Relaxed crystal structures

H5As3O10 (P-1), relaxed in HSE06+D3:
{"group": "P-1", "cell": {"a": 4.663, "b": 5.666, "c": 7.217, "alpha": 100.31, "beta": 96.79, "gamma": 101.06}, "sites": [["H", "1a", 0, 0, 0], ["H", "2i", 0.2128, 0.6588, 0.8953], ["H", "2i", 0.4546, 0.3003, 0.3312], ["As", "1f", 0.5, 0, 0.5], ["As", "2i", 0.0999, 0.2553, 0.7694], ["O", "2i", 0.0141, 0.8011, 0.0286], ["O", "2i", 0.1826, 0.7404, 0.3979], ["O", "2i", 0.3115, 0.5468, 0.8152], ["O", "2i", 0.3215, 0.1998, 0.3953], ["O", "2i", 0.3252, 0.0633, 0.7164]]}

HgH2PO4 (P21/c), relaxed in HSE06+D3:
{"group": "P2_1/n", "cell": {"a": 6.004, "b": 14.073, "c": 4.848, "beta": 85.59}, "sites": [["Hg", "4e", 0.0959, 0.0484, 0.8076], ["P", "4e", 0.4857, 0.1598, 0.4527], ["O", "4e", 0.2493, 0.1203, 0.4676], ["O", "4e", 0.6285, 0.1068, 0.6629], ["O", "4e", 0.6091, 0.1496, 0.1733], ["O", "4e", 0.4792, 0.2667, 0.5397], ["H", "4e", 0.5999, 0.1245, 0.8622], ["H", "4e", 0.3294, 0.2935, 0.6058]]}

HgH2PO4 (P-1), relaxed in HSE06+D3:
{"group": "P-1", "cell": {"a": 6.499, "b": 7.512, "c": 4.695, "alpha": 98.95, "beta": 85.07, "gamma": 66.12}, "sites": [["Hg", "2i", 0.0487, 0.1123, 0.8602], ["P", "2i", 0.3443, 0.3172, 0.6128], ["O", "2i", 0.1284, 0.2855, 0.6022], ["O", "2i", 0.5082, 0.1665, 0.7785], ["O", "2i", 0.4751, 0.292, 0.318], ["O", "2i", 0.2755, 0.5314, 0.7967], ["H", "2i", 0.4806, 0.2136, 0.9968], ["H", "2i", 0.3807, 0.5932, 0.7419]]}

HgHCO3 (C2/m), relaxed in HSE06+D3:
{"group": "C2/m", "cell": {"a": 10.746, "b": 6.021, "c": 6.155, "beta": 122.51}, "sites": [["Hg", "4i", 0.0512, 0, 0.2394], ["H", "4i", 0.4536, 0, 0.1354], ["C", "4i", 0.2898, 0, 0.7901], ["O", "4i", 0.1491, 0, 0.6474], ["O", "4i", 0.3432, 0, 0.0384], ["O", "4i", 0.3706, 0, 0.7019]]}

HgHCO3 (P-1), relaxed in HSE06+D3:
{"group": "P-1", "cell": {"a": 4.549, "b": 6.351, "c": 6.139, "alpha": 76.01, "beta": 87.46, "gamma": 69.53}, "sites": [["Hg", "2i", 0.0604, 0.0597, 0.1692], ["C", "2i", 0.3052, 0.2888, 0.4712], ["O", "2i", 0.153, 0.1565, 0.4602], ["O", "2i", 0.3668, 0.319, 0.6541], ["O", "2i", 0.395, 0.3892, 0.2796], ["H", "2i", 0.4945, 0.4992, 0.309]]}

HgHCO2 (C2/m), relaxed in HSE06+D3:
{"group": "C2/m", "cell": {"a": 8.662, "b": 5.766, "c": 6.134, "beta": 90.28}, "sites": [["Hg", "4i", 0.055, 0, 0.31], ["H", "4i", 0.3812, 0, 0.103], ["C", "4i", 0.3063, 0, 0.9575], ["O", "4i", 0.1598, 0, 0.9933], ["O", "4i", 0.3623, 0, 0.775]]}

HgHCO3 (P21/c), relaxed in HSE06+D3:
{"group": "P2_1/n", "cell": {"a": 6.262, "b": 4.431, "c": 11.575, "beta": 102.37}, "sites": [["Hg", "4e", 0.1966, 0.0841, 0.0276], ["C", "4e", 0.604, 0.4441, 0.1488], ["O", "4e", 0.527, 0.2266, 0.0804], ["O", "4e", 0.8003, 0.5146, 0.169], ["O", "4e", 0.4623, 0.5984, 0.1954], ["H", "4e", 0.5442, 0.7573, 0.2474]]}

HgHSO4 (P-1), relaxed in HSE06+D3:
{"group": "P-1", "cell": {"a": 6.133, "b": 4.908, "c": 7.244, "alpha": 79.98, "beta": 67.7, "gamma": 87.77}, "sites": [["Hg", "2i", 0.1522, 0.0254, 0.0744], ["S", "2i", 0.3798, 0.3507, 0.3023], ["O", "2i", 0.4139, 0.1114, 0.1947], ["O", "2i", 0.2013, 0.5269, 0.2685], ["O", "2i", 0.6056, 0.4871, 0.2537], ["O", "2i", 0.2908, 0.2109, 0.5277], ["H", "2i", 0.3297, 0.3302, 0.6105]]}

HgHSO4 (P21/c), relaxed in HSE06+D3:
{"group": "P2_1/n", "cell": {"a": 6.086, "b": 5.044, "c": 13.114, "beta": 93.46}, "sites": [["Hg", "4e", 0.1917, 0.039, 0.0389], ["S", "4e", 0.5378, 0.4168, 0.1513], ["O", "4e", 0.5172, 0.1489, 0.1034], ["O", "4e", 0.3584, 0.5855, 0.1182], ["O", "4e", 0.757, 0.5175, 0.1371], ["O", "4e", 0.5138, 0.3751, 0.2669], ["H", "4e", 0.6123, 0.2324, 0.2977]]}

HgHSO4 (P21/c), relaxed in HSE06+D3:
{"group": "P2_1/n", "cell": {"a": 6.064, "b": 13.2, "c": 4.958, "beta": 88.92}, "sites": [["Hg", "4e", 0.1889, 0.0385, 0.9681], ["S", "4e", 0.5101, 0.1529, 0.5766], ["O", "4e", 0.3276, 0.1131, 0.4285], ["O", "4e", 0.5054, 0.1109, 0.8557], ["O", "4e", 0.7252, 0.1409, 0.4515], ["O", "4e", 0.4828, 0.2692, 0.6056], ["H", "4e", 0.3698, 0.2922, 0.7412]]}
